Relaxed structures: MgPd2Sb

In MgPd2Sb, every Sb atom was replaced by Al, Ga or As. Each began in the structure of MgPd2Sb, and the atoms and the lattice relaxed within its symmetry.

MgPd2Sb (Fm-3m), relaxed in LDA (VASP):
{"group": "Fm-3m", "cell": {"a": 6.402}, "sites": [["Mg", "4a", 0, 0, 0], ["Pd", "8c", 0.25, 0.25, 0.25], ["Sb", "4b", 0, 0, 0.5]]}

MgPd2Sb (Fm-3m), relaxed in r2SCAN-L (VASP):
{"group": "Fm-3m", "cell": {"a": 6.525}, "sites": [["Mg", "4a", 0, 0, 0], ["Pd", "8c", 0.25, 0.25, 0.25], ["Sb", "4b", 0, 0, 0.5]]}

MgPd2Sb (Fm-3m), relaxed in MS2 (VASP):
{"group": "Fm-3m", "cell": {"a": 6.445}, "sites": [["Mg", "4a", 0, 0, 0], ["Pd", "8c", 0.25, 0.25, 0.25], ["Sb", "4b", 0, 0, 0.5]]}

MgPd2Sb (Fm-3m), relaxed in WC (SIESTA):
{"group": "Fm-3m", "cell": {"a": 6.503}, "sites": [["Mg", "4a", 0, 0, 0], ["Pd", "8c", 0.25, 0.25, 0.25], ["Sb", "4b", 0, 0, 0.5]]}

MgPd2Al (Fm-3m), relaxed in r2SCAN (VASP):
{"group": "Fm-3m", "cell": {"a": 6.186}, "sites": [["Al", "4b", 0, 0, 0.5], ["Mg", "4a", 0, 0, 0], ["Pd", "8c", 0.25, 0.25, 0.25]]}

MgPd2Al (Fm-3m), relaxed in PBEsol (Quantum ESPRESSO):
{"group": "Fm-3m", "cell": {"a": 6.166}, "sites": [["Al", "4b", 0, 0, 0.5], ["Mg", "4a", 0, 0, 0], ["Pd", "8c", 0.25, 0.25, 0.25]]}

MgPd2Al (Fm-3m), relaxed in LDA (VASP):
{"group": "Fm-3m", "cell": {"a": 6.115}, "sites": [["Al", "4b", 0, 0, 0.5], ["Mg", "4a", 0, 0, 0], ["Pd", "8c", 0.25, 0.25, 0.25]]}

MgPd2Al (Fm-3m), relaxed in r2SCAN-L (VASP):
{"group": "Fm-3m", "cell": {"a": 6.207}, "sites": [["Al", "4b", 0, 0, 0.5], ["Mg", "4a", 0, 0, 0], ["Pd", "8c", 0.25, 0.25, 0.25]]}

MgPd2Al (Fm-3m), relaxed in MS2 (VASP):
{"group": "Fm-3m", "cell": {"a": 6.174}, "sites": [["Al", "4b", 0, 0, 0.5], ["Mg", "4a", 0, 0, 0], ["Pd", "8c", 0.25, 0.25, 0.25]]}

MgPd2Al (Fm-3m), relaxed in WC (SIESTA):
{"group": "Fm-3m", "cell": {"a": 6.201}, "sites": [["Al", "4b", 0, 0, 0.5], ["Mg", "4a", 0, 0, 0], ["Pd", "8c", 0.25, 0.25, 0.25]]}

MgPd2Ga (Fm-3m), relaxed in r2SCAN-L (VASP):
{"group": "Fm-3m", "cell": {"a": 6.224}, "sites": [["Ga", "4b", 0, 0, 0.5], ["Mg", "4a", 0, 0, 0], ["Pd", "8c", 0.25, 0.25, 0.25]]}

MgPd2Ga (Fm-3m), relaxed in MS2 (VASP):
{"group": "Fm-3m", "cell": {"a": 6.172}, "sites": [["Ga", "4b", 0, 0, 0.5], ["Mg", "4a", 0, 0, 0], ["Pd", "8c", 0.25, 0.25, 0.25]]}

MgPd2As (Fm-3m), unstable to distortion according to a learned potential, relaxed in PBEsol (Quantum ESPRESSO):
{"group": "Fm-3m", "cell": {"a": 6.268}, "sites": [["As", "4b", 0, 0, 0.5], ["Mg", "4a", 0, 0, 0], ["Pd", "8c", 0.25, 0.25, 0.25]]}

MgPd2As (Fm-3m), unstable to distortion according to a learned potential, relaxed in LDA (VASP):
{"group": "Fm-3m", "cell": {"a": 6.213}, "sites": [["As", "4b", 0, 0, 0.5], ["Mg", "4a", 0, 0, 0], ["Pd", "8c", 0.25, 0.25, 0.25]]}

MgPd2As (Fm-3m), unstable to distortion according to a learned potential, relaxed in r2SCAN-L (VASP):
{"group": "Fm-3m", "cell": {"a": 6.338}, "sites": [["As", "4b", 0, 0, 0.5], ["Mg", "4a", 0, 0, 0], ["Pd", "8c", 0.25, 0.25, 0.25]]}

MgPd2As (Fm-3m), unstable to distortion according to a learned potential, relaxed in MS2 (VASP):
{"group": "Fm-3m", "cell": {"a": 6.261}, "sites": [["As", "4b", 0, 0, 0.5], ["Mg", "4a", 0, 0, 0], ["Pd", "8c", 0.25, 0.25, 0.25]]}

MgPd2As (Fm-3m), unstable to distortion according to a learned potential, relaxed in WC (SIESTA):
{"group": "Fm-3m", "cell": {"a": 6.305}, "sites": [["As", "4b", 0, 0, 0.5], ["Mg", "4a", 0, 0, 0], ["Pd", "8c", 0.25, 0.25, 0.25]]}

MgPd2As (Fm-3m), held on the lattice of MgPd2Sb, relaxed in r2SCAN (VASP):
{"group": "Fm-3m", "cell": {"a": 6.489}, "sites": [["As", "4b", 0, 0, 0.5], ["Mg", "4a", 0, 0, 0], ["Pd", "8c", 0.25, 0.25, 0.25]]}

MgPd2As (Fm-3m), held on the lattice of MgPd2Sb, relaxed in PBEsol (Quantum ESPRESSO):
{"group": "Fm-3m", "cell": {"a": 6.455}, "sites": [["As", "4b", 0, 0, 0.5], ["Mg", "4a", 0, 0, 0], ["Pd", "8c", 0.25, 0.25, 0.25]]}

MgPd2As (Fm-3m), held on the lattice of MgPd2Sb, relaxed in LDA (VASP):
{"group": "Fm-3m", "cell": {"a": 6.403}, "sites": [["As", "4b", 0, 0, 0.5], ["Mg", "4a", 0, 0, 0], ["Pd", "8c", 0.25, 0.25, 0.25]]}

MgPd2As (Fm-3m), held on the lattice of MgPd2Sb, relaxed in r2SCAN-L (VASP):
{"group": "Fm-3m", "cell": {"a": 6.525}, "sites": [["As", "4b", 0, 0, 0.5], ["Mg", "4a", 0, 0, 0], ["Pd", "8c", 0.25, 0.25, 0.25]]}

MgPd2As (Fm-3m), held on the lattice of MgPd2Sb, relaxed in MS2 (VASP):
{"group": "Fm-3m", "cell": {"a": 6.445}, "sites": [["As", "4b", 0, 0, 0.5], ["Mg", "4a", 0, 0, 0], ["Pd", "8c", 0.25, 0.25, 0.25]]}

MgPd2As (Fm-3m), held on the lattice of MgPd2Sb, relaxed in WC (SIESTA):
{"group": "Fm-3m", "cell": {"a": 6.503}, "sites": [["As", "4b", 0, 0, 0.5], ["Mg", "4a", 0, 0, 0], ["Pd", "8c", 0.25, 0.25, 0.25]]}
